Relaxed structures from a DFT study of interstitial H in amorphous In-Ga-Zn oxide (In:Ga:Zn = 2:1:1)

They can include metastable forms and reference structures, such as a clean host or a free molecule. Learned potentials proposed many of the starting structures, and made any amorphous part.

A periodic cell (Ga18HIn36O99Zn18, charge +1), relaxed in r2SCAN:
172
Lattice="13.0742 0 0 0 13.0742 0 0 0 13.0742" pbc="T T T"
Zn 12.923 10.445 0.026
O 0.918 3.083 0.132
Zn 1.5 5.004 0.055
O 8.462 6.051 0.172
In 3.367 9.38 0.197
O 9.311 9.872 0.484
O 2.996 0.428 0.584
In 6.143 1.84 0.583
Zn 7.66 4.368 0.566
O 11.013 1.81 0.677
O 8.156 2.431 0.698
O 0.172 6.436 0.653
Zn 2.708 2.452 0.817
O 5.854 7.393 0.787
Ga 10.626 8.677 0.771
O 2.971 7.462 0.905
Zn 1.661 12.18 1.019
O 12.793 12.338 0.971
O 2.872 4.483 1.342
In 4.412 5.931 1.285
O 12.204 9.37 1.478
O 6.875 11.048 1.554
O 10.166 12.498 1.641
In 12.549 2.911 1.694
O 6.079 4.459 1.709
O 11.235 4.545 1.843
Ga 11.82 6.248 1.846
Zn 8.493 6.902 1.934
O 4.075 10.306 1.933
Zn 1.419 7.353 1.973
In 5.881 9.158 1.991
Zn 8.77 11.109 1.952
In 9.336 1.308 2.082
O 10.407 7.405 2.106
O 5.407 1.324 2.381
In 3.659 0.258 2.789
O 2.38 1.955 2.78
O 7.584 8.36 2.826
O 2.106 11.97 2.908
In 11.855 12.446 2.875
O 1.603 8.91 3.083
O 12.602 1.341 3.282
O 0.627 3.895 3.266
Zn 10 4.401 3.338
O 8.362 5.421 3.307
O 12.912 6.766 3.331
O 8.064 0.259 3.396
In 2.778 4.008 3.389
Ga 6.217 4.786 3.519
O 4.285 5.457 3.511
In 12.66 9.021 3.518
Ga 3.229 9.663 3.471
O 9.88 2.527 3.625
O 4.676 8.522 3.764
O 9.316 10.58 3.753
O 12.793 11.089 4.079
In 6.472 1.308 4.211
Ga 8.151 9.275 4.274
Ga 1.134 1.909 4.365
Ga 12.996 5.151 4.439
O 4.688 0.162 4.692
O 6.399 3.329 4.66
Ga 1.485 11.72 4.719
O 11.231 4.87 4.861
O 6.386 6.114 4.87
In 11.186 1.813 5.035
Ga 8.199 6.253 4.976
O 3.066 10.692 5.024
O 10.791 12.818 5.004
In 4.465 6.968 5.141
In 8.729 12.131 5.065
O 2.746 2.856 5.173
O 1.732 0.388 5.293
O 8.89 7.914 5.272
O 7.026 10.316 5.408
O 1.382 5.364 5.509
O 11.827 9 5.55
Zn 5.623 11.822 5.592
O 12.983 2.611 5.685
O 2.668 7.95 5.88
O 7.129 0.133 5.986
Zn 3.547 1.178 5.984
H 12.558 8.814 6.161
In 11.701 11.321 6.227
Zn 2.827 4.288 6.442
O 8.403 5.056 6.359
O 0.662 11.184 6.463
O 4.417 5.351 6.635
O 9.655 10.722 6.644
In 6.301 4.067 6.656
In 10.369 4.481 6.706
Zn 1.473 6.857 6.707
O 10.14 2.331 6.78
In 3.396 9.633 6.81
In 10.049 8.577 6.893
O 4.992 2.315 7.084
O 5.074 8.162 7.096
O 5.084 11.07 7.297
In 6.614 9.528 7.359
O 10.409 6.528 7.467
Zn 6.521 1.054 7.608
In 0.196 2.838 7.734
O 3.206 0.3 7.879
In 1.355 12.368 7.997
O 7.635 2.679 8.081
O 2.161 3.564 8.143
O 8.246 8.261 8.065
O 11.782 4.242 8.175
Zn 8.464 6.2 8.245
O 0.5 6.486 8.218
O 0.108 0.924 8.303
Ga 9.291 1.816 8.332
O 11.608 8.709 8.347
O 6.652 5.356 8.36
In 4.959 6.5 8.433
Zn 9.42 11.56 8.444
O 2.768 10.624 8.488
O 11.34 11.851 8.457
Ga 11.835 6.857 8.598
O 8.516 0.14 8.743
Ga 4.269 12.013 8.766
In 3.774 2.204 8.87
O 5.564 0.308 9.207
O 3.136 6.27 9.31
In 1.422 5.107 9.504
O 6.586 9.884 9.458
O 10.558 2.118 9.706
O 9.064 5.023 9.715
In 11.934 0.287 9.831
Ga 8.178 8.995 9.833
In 11.97 10.16 9.803
O 0.529 11.624 9.789
O 5.056 3.529 9.88
In 7.263 3.849 9.854
O 9.562 10.218 9.924
Ga 11.385 3.993 10.016
O 0.172 3.541 10.142
O 11.703 6.09 10.28
In 7.202 0.173 10.497
O 5.345 7.327 10.454
O 2.694 1.716 10.619
In 2.008 10.368 10.572
O 3.775 11.726 10.584
Zn 5.194 9.341 10.694
O 0.364 8.953 10.761
O 7.778 2.091 11.006
O 8.274 7.624 10.994
Ga 3.402 6.874 11.052
O 3.261 8.74 11.202
Zn 0.961 2.253 11.383
O 1.584 6.036 11.432
In 9.765 6.09 11.495
O 12.778 0.833 11.601
Ga 4.869 4.013 11.624
O 7.637 11.555 11.602
O 10.6 4.07 11.718
In 12.914 7.227 11.722
O 10.139 0.124 11.764
In 3.804 0.4 11.751
O 6.668 4.614 11.823
O 11.651 10.943 11.763
In 9.671 2.224 11.919
In 9.61 11.105 11.917
In 6.663 6.785 12.046
O 4.132 5.58 12.192
O 5.814 0.108 12.443
O 10.974 7.632 12.371
O 5.315 9.96 12.528
O 4.464 2.585 12.707
O 1.772 10.667 12.784
Ga 11.651 0.201 12.922
Ga 6.347 11.413 12.927

A periodic cell (Ga18HIn36O99Zn18, charge +1), relaxed in HSE06:
172
Lattice="13.0742 0 0 0 13.0742 0 0 0 13.0742" pbc="T T T"
Zn 1.504 5.01 0.049
Zn 12.921 10.454 0.005
O 0.923 3.084 0.146
O 8.452 6.038 0.171
In 3.383 9.369 0.171
O 9.358 9.898 0.47
O 2.998 0.426 0.58
In 6.139 1.773 0.583
Zn 7.624 4.357 0.567
O 0.173 6.447 0.643
O 11.022 1.821 0.679
O 8.128 2.411 0.703
Zn 2.722 2.459 0.816
O 5.829 7.413 0.757
Ga 10.642 8.674 0.751
O 2.976 7.468 0.892
Zn 1.679 12.161 1.013
O 12.797 12.343 0.957
In 4.407 5.94 1.278
O 2.866 4.506 1.357
O 12.225 9.352 1.464
O 6.881 11.017 1.519
In 12.556 2.917 1.701
O 6.074 4.525 1.738
O 10.168 12.517 1.691
Ga 11.829 6.259 1.839
O 11.268 4.553 1.86
Zn 8.506 6.888 1.948
Zn 1.415 7.375 1.946
O 4.082 10.254 1.919
Zn 8.778 11.098 1.943
In 5.883 9.142 2
In 9.338 1.32 2.079
O 10.413 7.407 2.078
O 5.406 1.308 2.386
In 3.648 0.279 2.812
O 2.395 1.971 2.774
O 7.583 8.36 2.832
O 2.141 11.957 2.897
In 11.877 12.473 2.863
O 1.605 8.894 3.1
O 12.616 1.35 3.272
O 0.635 3.887 3.292
O 8.394 5.429 3.331
O 12.902 6.773 3.331
O 8.063 0.303 3.408
In 2.778 4.011 3.383
Zn 10.025 4.405 3.352
Ga 6.18 4.796 3.545
O 4.264 5.462 3.53
In 12.672 9.039 3.504
Ga 3.232 9.653 3.468
O 9.919 2.525 3.606
O 4.678 8.521 3.784
O 9.263 10.592 3.764
O 12.8 11.104 4.051
In 6.463 1.315 4.215
Ga 8.129 9.271 4.292
Ga 1.135 1.924 4.361
Ga 12.997 5.168 4.432
O 4.7 0.164 4.699
O 6.386 3.332 4.674
Ga 1.488 11.726 4.705
O 11.248 4.854 4.882
O 6.385 6.124 4.87
In 11.18 1.817 5.04
Ga 8.198 6.251 4.986
O 3.04 10.671 5.023
In 8.737 12.157 5.047
O 10.79 12.83 5.016
O 1.766 0.395 5.24
O 2.741 2.869 5.163
In 4.464 6.971 5.152
O 8.885 7.916 5.28
O 7.012 10.289 5.439
O 1.342 5.365 5.549
O 11.832 9.018 5.528
Zn 5.644 11.824 5.61
O 12.979 2.558 5.7
O 2.684 7.943 5.913
O 7.14 0.129 5.98
Zn 3.545 1.184 5.982
H 12.557 8.838 6.139
In 11.691 11.339 6.226
Zn 2.816 4.293 6.44
O 8.409 5.069 6.377
O 0.637 11.243 6.449
O 4.414 5.352 6.63
O 9.674 10.725 6.639
In 6.285 4.059 6.668
In 10.377 4.494 6.715
Zn 1.458 6.865 6.717
O 10.134 2.35 6.777
In 3.404 9.633 6.806
In 10.051 8.578 6.887
O 4.983 2.318 7.103
O 5.071 8.153 7.121
O 5.073 11.058 7.301
In 6.603 9.511 7.37
O 10.425 6.533 7.464
Zn 6.524 1.058 7.609
In 0.197 2.831 7.727
O 3.196 0.304 7.888
In 1.357 12.357 8.01
O 7.636 2.68 8.089
O 2.148 3.561 8.144
O 8.255 8.259 8.063
O 11.785 4.22 8.181
Zn 8.445 6.194 8.236
O 0.497 6.509 8.247
O 0.149 0.934 8.334
Ga 9.294 1.822 8.331
O 11.596 8.719 8.347
O 6.623 5.335 8.354
In 4.948 6.489 8.431
Zn 9.431 11.563 8.442
O 2.756 10.615 8.472
O 11.349 11.867 8.466
Ga 11.83 6.872 8.607
O 8.528 0.147 8.742
Ga 4.26 12.015 8.759
In 3.761 2.208 8.878
O 5.579 0.279 9.195
O 3.146 6.23 9.319
In 1.412 5.111 9.497
O 6.592 9.859 9.451
O 10.569 2.105 9.699
O 9.013 5.051 9.733
In 11.946 0.296 9.819
Ga 8.188 8.988 9.828
In 11.976 10.165 9.797
O 0.537 11.602 9.781
O 5.064 3.488 9.905
In 7.251 3.846 9.858
O 9.556 10.222 9.922
Ga 11.408 3.987 10.025
O 0.183 3.556 10.158
O 11.686 6.086 10.276
In 7.205 0.18 10.479
O 5.342 7.294 10.461
O 2.721 1.73 10.642
In 2.005 10.349 10.563
O 3.732 11.742 10.562
Zn 5.197 9.299 10.677
O 0.348 8.951 10.769
O 7.793 2.085 10.994
O 8.27 7.641 11.015
Ga 3.399 6.853 11.052
O 3.253 8.72 11.181
Zn 0.967 2.255 11.388
O 1.567 6.039 11.418
In 9.749 6.085 11.495
O 12.776 0.835 11.582
Ga 4.869 3.999 11.638
O 7.653 11.587 11.598
O 10.575 4.06 11.694
In 12.906 7.219 11.708
O 11.647 10.945 11.738
O 10.139 0.132 11.802
In 3.787 0.378 11.754
O 6.655 4.62 11.824
In 9.671 2.215 11.908
In 9.618 11.117 11.898
In 6.672 6.781 12.049
O 4.1 5.551 12.194
O 5.796 0.088 12.427
O 10.974 7.609 12.365
O 5.294 9.978 12.483
O 4.489 2.59 12.744
O 1.783 10.649 12.776
Ga 11.666 0.225 12.918
Ga 6.351 11.396 12.9

A periodic cell (Ga18HIn36O99Zn18, charge -1), relaxed in r2SCAN:
172
Lattice="13.0742 0 0 0 13.0742 0 0 0 13.0742" pbc="T T T"
Zn 1.448 4.996 0.112
In 3.467 9.202 0.13
O 0.854 3.063 0.186
O 8.426 6.101 0.214
In 6.431 1.645 0.468
O 3.062 0.46 0.596
O 11.158 1.494 0.572
Zn 7.649 4.39 0.596
O 5.626 7.537 0.631
O 9.345 9.932 0.577
O 0.173 6.449 0.693
O 8.746 12.718 0.682
Zn 2.683 2.442 0.826
O 8.307 2.561 0.76
O 13.059 12.364 0.823
O 2.858 7.387 0.947
Ga 10.645 8.739 0.861
Zn 1.92 12.016 1.005
O 2.891 4.432 1.301
In 4.372 5.942 1.282
O 6.682 10.934 1.5
O 12.231 9.444 1.579
O 11.221 4.573 1.736
O 6.095 4.668 1.736
In 12.437 2.842 1.772
Ga 11.812 6.268 1.872
O 3.978 10.21 1.891
Zn 8.561 11.187 1.942
In 9.449 1.095 1.982
Zn 8.563 6.874 1.991
Zn 1.343 7.443 2.06
In 5.821 9.104 2.058
O 10.429 7.45 2.191
O 5.652 1.211 2.305
H 10.571 12.452 2.559
In 3.785 0.334 2.735
In 12.311 12.429 2.718
O 2.5 1.998 2.812
O 7.538 8.273 2.819
O 2.206 12.049 2.939
O 1.527 8.936 3.246
O 12.831 1.288 3.322
O 10.411 2.445 3.257
O 0.628 3.948 3.266
Zn 10.01 4.318 3.265
In 2.767 4.03 3.364
O 8.428 5.385 3.351
O 12.892 6.798 3.37
O 4.246 5.466 3.546
Ga 3.199 9.631 3.477
O 8.346 0.453 3.644
Ga 6.159 4.803 3.551
O 4.58 8.401 3.695
In 12.567 9.081 3.705
O 9.094 10.67 3.732
In 6.557 1.3 4.22
Ga 8.025 9.286 4.25
O 12.991 11.193 4.18
Ga 1.206 1.928 4.427
Ga 12.988 5.185 4.451
O 4.707 0.257 4.664
O 6.391 3.333 4.665
O 11.205 4.907 4.764
Ga 1.686 11.768 4.792
O 6.389 6.113 4.876
In 11.214 1.651 5.005
Ga 8.207 6.269 4.982
O 3.282 10.714 5.016
O 2.719 2.959 5.202
In 4.491 6.991 5.205
O 6.693 10.197 5.205
In 8.747 12.117 5.23
O 8.767 7.967 5.311
O 1.856 0.443 5.36
O 11.568 9.306 5.543
Zn 5.49 11.766 5.494
O 10.753 12.753 5.499
O 12.953 2.589 5.679
O 1.227 5.435 5.687
O 7.053 0.094 5.999
Zn 3.6 1.269 5.999
O 2.728 7.976 5.992
In 11.971 11.251 6.27
O 8.412 5.09 6.383
Zn 2.771 4.4 6.464
O 0.948 11.18 6.529
O 10.029 2.417 6.572
In 10.413 4.538 6.619
In 6.317 4.076 6.679
O 4.432 5.359 6.655
Zn 1.388 7.009 6.772
In 10.057 8.639 6.873
In 3.522 9.665 6.864
O 8.901 10.588 6.869
O 4.966 2.343 7.098
O 5.21 8.196 7.1
In 6.821 9.628 7.284
O 5.142 11.129 7.325
O 10.486 6.57 7.377
Zn 6.464 1.023 7.59
In 0.173 2.838 7.726
O 3.214 0.348 7.966
Ga 9.25 1.859 8.147
O 7.579 2.685 8.053
O 2.126 3.577 8.138
O 11.816 4.32 8.099
In 1.405 12.379 8.128
O 0.039 0.881 8.191
Zn 8.503 6.211 8.246
O 8.34 8.191 8.16
O 6.68 5.344 8.398
In 5.009 6.539 8.424
O 0.52 6.686 8.377
O 11.313 11.754 8.368
O 11.487 8.755 8.513
Zn 9.377 11.531 8.504
Ga 11.8 6.928 8.616
O 2.894 10.581 8.588
O 8.565 0.194 8.701
Ga 4.302 12.041 8.806
In 3.763 2.277 8.891
O 5.603 0.318 9.223
O 3.183 6.138 9.298
O 6.654 9.849 9.4
O 10.518 2.247 9.47
In 1.364 5.119 9.489
In 11.713 0.411 9.646
O 9.156 4.987 9.682
O 0.509 11.478 9.776
O 5.144 3.476 9.918
In 7.319 3.828 9.874
Ga 11.244 4.054 9.926
Ga 8.268 9.03 9.872
In 11.859 10.221 9.953
O 0.075 3.579 10.099
O 9.618 10.296 10.105
O 11.639 6.125 10.297
O 5.342 7.295 10.443
In 7.264 0.155 10.462
Zn 5.231 9.281 10.566
In 2.042 10.378 10.626
O 3.634 11.923 10.589
O 2.744 1.973 10.715
Ga 3.402 6.785 11.017
O 8.289 7.619 11.019
O 7.765 2.065 11.122
O 3.199 8.643 11.125
O 0.182 9.113 11.182
O 12.945 0.795 11.28
O 10.285 0.234 11.358
Zn 0.917 2.369 11.38
O 1.553 6.008 11.435
O 7.583 11.436 11.451
In 9.754 6.095 11.555
Ga 4.935 3.964 11.663
O 10.569 4.034 11.706
In 3.852 0.554 11.753
O 6.722 4.65 11.817
In 12.88 7.185 11.766
In 9.7 2.179 12.017
O 11.633 11.214 11.985
In 6.662 6.808 12.056
In 9.525 11.382 12.142
O 4.142 5.528 12.184
O 5.837 0.046 12.346
O 5.215 10.019 12.322
O 10.963 7.594 12.505
Ga 11.948 0.035 12.58
O 4.667 2.538 12.777
O 1.89 10.562 12.807
Ga 6.339 11.356 12.835
Zn 13.017 10.277 13.034

A periodic cell (Ga18HIn36O99Zn18, charge -1), relaxed in HSE06:
172
Lattice="13.0742 0 0 0 13.0742 0 0 0 13.0742" pbc="T T T"
Zn 1.46 5.005 0.094
In 3.458 9.226 0.119
O 0.878 3.066 0.179
O 8.423 6.079 0.201
In 6.37 1.653 0.502
O 3.069 0.455 0.592
O 11.152 1.513 0.583
Zn 7.622 4.38 0.591
O 5.653 7.514 0.629
O 9.373 9.913 0.553
O 8.26 2.527 0.74
O 0.176 6.451 0.684
O 8.822 12.681 0.705
Zn 2.714 2.456 0.819
Ga 10.654 8.709 0.844
O 13.028 12.358 0.836
O 2.88 7.412 0.944
Zn 1.898 12.039 0.999
O 2.886 4.464 1.314
In 4.372 5.948 1.269
O 6.69 10.902 1.471
O 12.244 9.398 1.564
In 12.472 2.842 1.747
O 11.263 4.552 1.764
O 6.085 4.669 1.752
Ga 11.825 6.259 1.868
O 3.989 10.172 1.893
Zn 8.57 11.145 1.928
In 9.432 1.095 1.986
Zn 8.556 6.86 1.991
Zn 1.34 7.463 2.031
In 5.82 9.084 2.048
O 10.428 7.42 2.16
O 5.623 1.215 2.33
H 10.559 12.455 2.618
In 12.291 12.47 2.726
In 3.765 0.342 2.762
O 2.516 2.015 2.798
O 7.538 8.28 2.819
O 2.232 12.032 2.928
O 12.827 1.321 3.292
O 10.35 2.422 3.291
O 0.645 3.933 3.294
Zn 10.035 4.311 3.283
O 1.531 8.921 3.259
In 2.773 4.035 3.358
O 8.452 5.384 3.36
O 12.886 6.794 3.367
Ga 3.205 9.62 3.482
O 8.31 0.436 3.627
Ga 6.13 4.798 3.565
O 4.242 5.465 3.554
O 4.592 8.403 3.712
In 12.582 9.104 3.694
O 9.068 10.666 3.742
In 6.553 1.301 4.227
O 12.99 11.21 4.152
Ga 8.016 9.276 4.263
Ga 1.195 1.954 4.412
Ga 12.996 5.194 4.446
O 4.721 0.25 4.673
O 6.386 3.33 4.678
O 11.228 4.876 4.788
Ga 1.679 11.777 4.78
O 6.393 6.11 4.87
In 11.19 1.67 5.016
Ga 8.209 6.259 4.982
O 3.244 10.695 5.024
O 2.714 2.971 5.189
In 4.504 6.995 5.211
O 6.697 10.176 5.238
In 8.75 12.121 5.215
O 1.875 0.458 5.298
O 8.774 7.957 5.308
O 11.574 9.327 5.528
Zn 5.528 11.775 5.522
O 10.743 12.77 5.502
O 12.946 2.538 5.694
O 1.215 5.441 5.699
O 7.069 0.096 5.999
Zn 3.594 1.275 5.988
O 2.758 7.969 6.024
In 11.951 11.268 6.26
O 8.423 5.101 6.395
Zn 2.767 4.402 6.461
O 0.908 11.249 6.517
O 10.031 2.437 6.59
In 10.423 4.55 6.636
O 4.434 5.364 6.65
In 6.305 4.071 6.685
Zn 1.382 7.019 6.763
In 10.067 8.637 6.859
In 3.544 9.665 6.863
O 8.923 10.591 6.863
O 4.956 2.346 7.109
O 5.221 8.194 7.123
In 6.831 9.618 7.3
O 5.146 11.119 7.336
O 10.508 6.577 7.372
Zn 6.467 1.032 7.595
In 0.176 2.832 7.72
O 3.203 0.349 7.969
O 7.577 2.692 8.052
O 2.117 3.58 8.139
O 11.826 4.303 8.107
In 1.398 12.377 8.142
Ga 9.25 1.873 8.16
Zn 8.486 6.209 8.238
O 8.357 8.193 8.153
O 0.073 0.901 8.252
O 6.653 5.335 8.387
In 4.997 6.537 8.422
O 0.518 6.697 8.377
O 11.324 11.779 8.38
O 11.481 8.766 8.511
Zn 9.387 11.541 8.498
Ga 11.802 6.944 8.622
O 2.885 10.585 8.566
O 8.573 0.206 8.706
Ga 4.293 12.046 8.797
In 3.751 2.276 8.89
O 5.612 0.299 9.219
O 3.184 6.134 9.3
O 6.676 9.832 9.404
O 10.535 2.249 9.464
In 1.359 5.134 9.477
In 11.711 0.425 9.659
O 9.111 5.01 9.697
O 0.521 11.45 9.77
O 5.136 3.456 9.924
In 7.303 3.835 9.869
Ga 11.283 4.043 9.939
Ga 8.291 9.022 9.866
In 11.861 10.229 9.948
O 0.098 3.599 10.118
O 9.622 10.299 10.107
O 11.634 6.119 10.289
O 5.338 7.283 10.449
In 7.268 0.178 10.454
Zn 5.249 9.267 10.57
In 2.046 10.368 10.617
O 3.63 11.912 10.576
O 2.764 1.943 10.714
Ga 3.397 6.789 11.015
O 8.289 7.624 11.025
O 7.791 2.08 11.075
O 3.193 8.645 11.123
O 0.162 9.107 11.184
O 12.938 0.789 11.291
O 10.286 0.253 11.371
Zn 0.93 2.35 11.369
O 1.54 6.023 11.418
In 9.744 6.083 11.541
O 7.593 11.483 11.457
Ga 4.92 3.966 11.657
O 10.556 4.026 11.69
In 3.843 0.522 11.754
O 6.697 4.653 11.812
In 12.871 7.182 11.757
In 9.687 2.182 12.018
In 6.673 6.802 12.048
O 11.627 11.229 11.969
In 9.531 11.382 12.143
O 4.109 5.517 12.179
O 5.206 10.029 12.312
O 5.83 0.06 12.36
O 10.961 7.56 12.493
Ga 11.928 0.046 12.588
O 4.649 2.556 12.788
O 1.885 10.573 12.796
Ga 6.337 11.359 12.823
Zn 13.005 10.286 13.023

A periodic cell (Ga18In36O99Zn18), relaxed in r2SCAN:
171
Lattice="13.0742 0 0 0 13.0742 0 0 0 13.0742" pbc="T T T"
O 0.902 3.095 0.11
Zn 1.499 5.034 0.057
O 8.405 6.067 0.198
In 3.456 9.221 0.165
In 6.201 1.831 0.537
Zn 7.666 4.346 0.549
O 9.205 9.733 0.516
O 3.071 0.46 0.565
O 11.078 1.702 0.6
O 8.205 2.433 0.718
O 0.144 6.407 0.682
O 5.638 7.557 0.667
O 12.988 12.336 0.744
Zn 2.701 2.479 0.77
Ga 10.613 8.673 0.839
Zn 1.92 12.049 0.807
O 2.849 7.421 0.989
O 9.962 12.398 1.037
O 2.885 4.475 1.301
In 4.379 5.973 1.306
O 12.191 9.397 1.538
O 6.815 11.043 1.525
In 12.515 2.918 1.647
O 6.08 4.556 1.687
O 11.195 4.528 1.811
Ga 11.784 6.233 1.869
O 3.969 10.283 1.93
In 9.44 1.127 1.981
Zn 8.514 6.864 1.966
Zn 1.285 7.453 2.038
In 5.849 9.201 2.039
Zn 8.751 11.091 1.95
O 10.393 7.401 2.181
O 5.455 1.318 2.337
O 2.374 2.01 2.749
In 12.848 12.513 2.715
In 3.633 0.339 2.767
O 7.51 8.273 2.809
O 1.944 12.12 2.855
O 1.466 8.97 3.209
O 12.651 1.391 3.284
O 0.619 3.922 3.296
In 2.778 4.032 3.343
Zn 9.969 4.281 3.318
O 8.365 5.366 3.326
O 8.167 0.178 3.383
O 12.861 6.792 3.356
O 9.998 2.39 3.511
Ga 6.222 4.757 3.509
O 4.28 5.455 3.51
Ga 3.167 9.57 3.474
O 4.598 8.417 3.678
In 12.484 9.083 3.679
O 9.246 10.555 3.749
In 6.541 1.257 4.146
Ga 8.069 9.249 4.23
O 12.885 11.19 4.22
Ga 1.125 2.021 4.406
Ga 12.963 5.196 4.445
O 4.656 0.213 4.63
O 6.405 3.284 4.631
O 11.19 4.884 4.781
O 6.38 6.044 4.89
Ga 1.616 11.736 4.873
Ga 8.195 6.232 4.983
O 3.194 10.712 4.975
In 11.137 1.644 5.056
O 1.804 0.461 5.237
O 2.702 2.955 5.167
In 4.501 6.969 5.166
O 6.782 10.269 5.167
In 8.681 12.042 5.153
O 8.752 7.926 5.311
Zn 5.511 11.784 5.473
O 10.659 12.737 5.46
O 11.565 9.272 5.562
O 12.906 2.55 5.709
O 1.225 5.441 5.653
O 7.06 0.126 5.939
O 2.734 7.981 5.935
Zn 3.564 1.256 5.963
In 11.867 11.246 6.276
Zn 2.747 4.396 6.444
O 8.415 5.051 6.371
In 6.292 4.065 6.632
In 10.413 4.522 6.648
O 4.401 5.363 6.634
O 0.852 11.232 6.561
O 10.086 2.407 6.703
Zn 1.396 7.019 6.734
In 3.528 9.654 6.834
In 10.036 8.614 6.872
O 8.904 10.572 6.875
O 4.944 2.324 7.066
O 5.22 8.212 7.057
In 6.825 9.643 7.274
O 5.142 11.121 7.283
O 10.467 6.555 7.381
Zn 6.466 1.026 7.571
In 0.143 2.815 7.758
O 3.2 0.32 7.911
O 7.556 2.683 8.04
O 2.106 3.57 8.115
O 11.821 4.32 8.128
O 8.289 8.17 8.137
Ga 9.233 1.872 8.232
Zn 8.482 6.191 8.221
In 1.375 12.392 8.167
O 0.016 0.888 8.312
O 6.647 5.341 8.349
O 0.525 6.682 8.335
In 5.001 6.56 8.392
O 11.285 11.755 8.398
O 11.47 8.741 8.499
O 2.87 10.582 8.543
Zn 9.342 11.531 8.51
Ga 11.807 6.916 8.593
O 8.539 0.193 8.714
Ga 4.301 12.027 8.775
In 3.732 2.259 8.851
O 5.596 0.308 9.217
O 3.178 6.177 9.274
O 6.641 9.892 9.416
In 1.371 5.127 9.465
O 10.495 2.245 9.588
O 9.102 5.004 9.685
In 11.679 0.356 9.753
In 7.26 3.857 9.836
Ga 8.223 8.99 9.845
O 0.506 11.503 9.819
O 5.063 3.505 9.888
In 11.862 10.197 9.924
Ga 11.298 4.069 9.961
O 0.105 3.577 10.118
O 9.56 10.258 10.08
O 11.647 6.116 10.272
O 5.349 7.326 10.422
In 7.271 0.202 10.478
O 2.657 1.819 10.62
Zn 5.235 9.329 10.614
In 2.031 10.338 10.591
O 3.686 11.843 10.578
O 7.758 2.134 11.039
Ga 3.409 6.831 10.986
O 8.257 7.619 11.025
O 3.243 8.681 11.145
O 0.204 9.073 11.12
Zn 0.859 2.255 11.35
O 10.106 0.186 11.438
O 1.565 6.04 11.406
O 12.706 0.818 11.467
In 9.724 6.101 11.516
Ga 4.875 4.036 11.615
O 7.605 11.576 11.603
In 3.846 0.52 11.694
O 10.582 4.092 11.721
In 12.866 7.168 11.749
O 6.671 4.647 11.805
In 9.691 2.235 11.911
O 11.598 11.138 11.896
In 6.634 6.811 12.064
In 9.537 11.181 12.114
O 4.129 5.599 12.19
O 5.819 0.14 12.41
O 5.238 10.041 12.41
O 10.952 7.565 12.471
O 4.497 2.604 12.701
Ga 11.616 0.017 12.761
O 1.85 10.517 12.78
Ga 6.294 11.436 12.895
Zn 12.961 10.267 12.995
